Relaxed structures: P63/mmc K3P(0001) on P4/mmm K2PtCl4(001)

5 cells of K3P(0001) on 3 of K2PtCl4(001), with [1-100] along [110]; the film is strained by +4.9% and +0.9% in the plane and −0.7% along its normal. The learned potential PET-MAD placed the film on the substrate, for up to three pairs of terminations. DFT then relaxed up to 6 Å on each side of the interface, with the rest of the substrate held and the rest of the film rigid, and the same atoms of each slab alone.

The interface (60 Cl, 105 K, 25 P and 15 Pt atoms), relaxed in r2SCAN+rVV10:
205
Lattice="6.9727 6.9727 0 -13.9454 6.9727 0 0 0 57.6" pbc="T T F"
K -6.964 3.487 6.698
K 0.008 3.487 6.698
K -6.964 10.46 6.698
Cl -1.644 1.626 8.416
Cl -8.617 5.336 8.426
Cl -5.333 5.339 8.441
Cl -1.644 5.336 8.426
Cl 1.64 5.339 8.441
Cl 5.329 5.336 8.426
Cl -12.305 8.604 8.437
Cl -8.616 8.599 8.416
Cl -5.332 8.604 8.437
Cl -1.644 8.599 8.416
Cl 1.641 8.604 8.437
Cl -5.333 12.312 8.441
Pt -6.974 6.97 8.459
Pt -0.002 6.97 8.459
Pt 6.971 6.97 8.459
K -10.456 6.973 10.408
K -3.483 6.973 10.408
K 3.49 6.973 10.408
K -6.975 3.489 10.504
K -0.002 3.489 10.504
K -6.975 10.462 10.504
Pt 0 0 12.489
Cl -1.636 1.636 12.489
Cl 1.636 1.636 12.489
Cl -8.609 5.336 12.489
Cl -5.336 5.336 12.489
Cl -1.636 5.336 12.489
Cl 1.636 5.336 12.489
Cl 5.336 5.336 12.489
Pt -6.973 6.973 12.489
Pt 0 6.973 12.489
Cl -8.609 8.609 12.489
Cl -5.336 8.609 12.489
Cl -1.636 8.609 12.489
Cl 1.636 8.609 12.489
Cl -5.336 12.309 12.489
K -6.973 3.486 14.513
K 0 3.486 14.513
K -10.459 6.973 14.513
K -3.486 6.973 14.513
K 3.486 6.973 14.513
K -6.973 10.459 14.513
Pt 0 0 16.537
Cl -1.636 1.636 16.537
Cl 1.636 1.636 16.537
Cl -8.609 5.336 16.537
Cl -5.336 5.336 16.537
Cl -1.636 5.336 16.537
Cl 1.636 5.336 16.537
Cl 5.336 5.336 16.537
Pt -6.973 6.973 16.537
Pt 0 6.973 16.537
Cl -8.609 8.609 16.537
Cl -5.336 8.609 16.537
Cl -1.636 8.609 16.537
Cl 1.636 8.609 16.537
Cl -5.336 12.309 16.537
K -6.973 3.486 18.562
K 0 3.486 18.562
K -10.459 6.973 18.562
K -3.486 6.973 18.562
K 3.486 6.973 18.562
K -6.973 10.459 18.562
Pt 0 0 20.586
Cl -1.636 1.636 20.586
Cl 1.636 1.636 20.586
Cl -8.609 5.336 20.586
Cl -5.336 5.336 20.586
Cl -1.636 5.336 20.586
Cl 1.636 5.336 20.586
Cl 5.336 5.336 20.586
Pt -6.973 6.973 20.586
Pt 0 6.973 20.586
Cl -8.609 8.609 20.586
Cl -5.336 8.609 20.586
Cl -1.636 8.609 20.586
Cl 1.636 8.609 20.586
Cl -5.336 12.309 20.586
K -6.982 3.507 22.628
K -0.089 3.482 22.585
K -3.509 6.913 22.603
K -10.407 7.032 22.606
K 3.546 6.969 22.604
K -6.981 10.421 22.579
Cl 1.664 5.26 24.441
Cl 1.573 1.761 24.535
Cl -5.265 8.639 24.53
Cl -1.725 8.573 24.518
Cl -5.283 12.301 24.45
Pt -0.006 6.935 24.603
Cl -8.538 12.204 24.63
Cl -1.714 5.276 24.667
Pt -13.932 6.971 24.661
Pt -6.967 7.008 24.705
Cl 1.727 8.59 24.671
Cl -8.681 5.361 24.833
Cl -8.63 8.696 24.785
Cl -5.294 5.306 24.85
Cl -1.664 1.635 24.988
K 3.466 6.538 26.449
K -10.82 7.106 26.407
K -0.177 10.188 26.394
K 0.249 3.792 26.648
K -6.666 10.448 26.562
K -3.44 3.534 26.683
K -3.507 7.357 26.762
K -7.565 6.469 27.772
K -0.626 0.893 28.71
K 0.476 7.001 28.932
K -9.321 9.773 29.135
K -3.566 11.012 29.074
P -1.739 4.517 29.295
P -5.857 8.66 29.373
P 3.745 5.931 29.495
P -11.361 7.23 29.488
P -0.317 10.331 29.481
K -4.856 5.451 29.938
K -3.893 2.077 30.669
K 1.416 3.64 30.706
K -2.547 7.96 30.762
K -6.777 11.955 30.782
K -8.365 6.441 31.014
K -1.706 4.566 32.59
K 3.872 5.961 32.59
K -11.468 7.356 32.59
K -5.89 8.75 32.59
K -0.312 10.145 32.59
K -0.76 1.328 34.272
P -3.994 2.276 34.272
P 1.584 3.67 34.272
K -4.943 5.512 34.272
P -8.178 6.459 34.272
K 0.635 6.906 34.272
P -2.6 7.854 34.272
K -9.127 9.695 34.272
K -3.549 11.09 34.272
P -6.783 12.037 34.272
K -1.705 4.568 35.955
K 3.873 5.963 35.955
K -11.467 7.357 35.955
K -5.889 8.752 35.955
K -0.311 10.146 35.955
K -4.037 2.239 37.539
K 1.541 3.633 37.539
K -8.221 6.423 37.539
K -2.642 7.817 37.539
K -6.826 12.001 37.539
K -0.8 1.295 39.219
P -1.745 4.53 39.221
K -4.984 5.478 39.219
P 3.833 5.924 39.221
K 0.594 6.873 39.219
P -11.507 7.319 39.221
P -5.929 8.713 39.221
K -9.167 9.662 39.219
P -0.351 10.108 39.221
K -3.589 11.056 39.219
K -4.037 2.239 40.902
K 1.541 3.633 40.902
K -8.221 6.422 40.902
K -2.642 7.817 40.902
K -6.826 12.001 40.902
K -1.706 4.566 42.489
K 3.872 5.961 42.489
K -11.468 7.356 42.489
K -5.89 8.75 42.489
K -0.312 10.145 42.489
K -0.76 1.328 44.171
P -3.994 2.276 44.17
P 1.584 3.67 44.17
K -4.943 5.512 44.171
P -8.178 6.459 44.17
K 0.635 6.906 44.171
P -2.6 7.854 44.17
K -9.127 9.695 44.171
K -3.549 11.09 44.171
P -6.783 12.037 44.17
K -1.705 4.568 45.853
K 3.873 5.963 45.853
K -11.467 7.357 45.853
K -5.889 8.752 45.853
K -0.311 10.146 45.853
K -4.049 2.224 47.42
K 1.53 3.619 47.42
K -8.232 6.408 47.42
K -2.654 7.803 47.42
K -6.838 11.986 47.42
K -0.831 1.253 49.13
K -5.015 5.437 49.13
K 0.563 6.832 49.13
K -9.199 9.621 49.13
K -3.62 11.015 49.13
P -1.798 4.463 49.153
P 3.78 5.858 49.153
P -11.56 7.253 49.153
P -5.982 8.647 49.153
P -0.404 10.042 49.153
K -3.999 2.285 50.894
K 1.58 3.68 50.894
K -8.182 6.469 50.894
K -2.604 7.864 50.894
K -6.788 12.047 50.894

The strained slab of P63/mmc K3P(0001) alone (75 K and 25 P atoms), relaxed in r2SCAN+rVV10:
100
Lattice="6.9727 6.9727 0 -13.9454 6.9727 0 0 0 38.4" pbc="T T F"
K -1.691 7.31 7.517
K -8.668 7.391 7.531
K 1.907 3.864 7.639
K 2.509 8.703 7.615
K -7.314 11.568 7.601
K -0.801 1.308 8.782
K -5.132 5.466 8.877
K -3.564 10.897 8.855
P 3.861 5.921 9.273
P -11.475 7.419 9.349
P -6.239 8.818 9.348
P -1.683 4.536 9.36
P -0.245 9.765 9.351
K 0.712 6.691 10.122
K -9.303 9.779 10.169
K -3.889 2.408 10.947
K -8.235 6.264 10.919
K -2.811 7.807 10.918
K -6.639 12.172 10.929
K 1.187 3.277 11.005
K -1.717 4.558 12.579
K 3.861 5.953 12.579
K -11.479 7.347 12.579
K -5.901 8.742 12.579
K -0.323 10.136 12.579
K -0.771 1.32 14.261
P -4.005 2.267 14.26
P 1.573 3.662 14.26
K -4.955 5.504 14.261
P -8.189 6.451 14.26
K 0.624 6.898 14.261
P -2.611 7.845 14.26
K -9.138 9.687 14.261
K -3.56 11.082 14.261
P -6.794 12.029 14.26
K -1.716 4.56 15.943
K 3.862 5.955 15.943
K -11.478 7.349 15.943
K -5.9 8.744 15.943
K -0.322 10.138 15.943
K -4.048 2.231 17.527
K 1.53 3.625 17.527
K -8.232 6.414 17.527
K -2.653 7.809 17.527
K -6.837 11.993 17.527
K -0.811 1.286 19.207
P -1.756 4.521 19.209
K -4.995 5.47 19.207
P 3.822 5.916 19.209
K 0.583 6.865 19.207
P -11.518 7.31 19.209
P -5.94 8.705 19.209
K -9.178 9.654 19.207
P -0.362 10.1 19.209
K -3.6 11.048 19.207
K -4.048 2.231 20.89
K 1.53 3.625 20.89
K -8.232 6.414 20.89
K -2.653 7.809 20.89
K -6.837 11.992 20.89
K -1.717 4.558 22.477
K 3.861 5.953 22.477
K -11.479 7.347 22.477
K -5.901 8.742 22.477
K -0.323 10.136 22.477
K -0.771 1.32 24.159
P -4.005 2.267 24.159
P 1.573 3.662 24.159
K -4.955 5.504 24.159
P -8.189 6.451 24.159
K 0.624 6.898 24.159
P -2.611 7.845 24.159
K -9.138 9.687 24.159
K -3.56 11.082 24.159
P -6.794 12.029 24.159
K -1.716 4.56 25.842
K 3.862 5.955 25.842
K -11.478 7.349 25.842
K -5.9 8.744 25.842
K -0.322 10.138 25.842
K -4.06 2.216 27.408
K 1.518 3.611 27.408
K -8.243 6.4 27.408
K -2.665 7.794 27.408
K -6.849 11.978 27.408
K -0.842 1.245 29.118
P -1.809 4.455 29.141
K -5.026 5.429 29.118
P 3.769 5.85 29.141
K 0.552 6.823 29.118
P -11.571 7.244 29.141
P -5.993 8.639 29.141
K -9.21 9.613 29.118
P -0.415 10.034 29.141
K -3.631 11.007 29.118
K -4.01 2.277 30.883
K 1.569 3.672 30.883
K -8.193 6.461 30.883
K -2.615 7.856 30.883
K -6.799 12.039 30.883
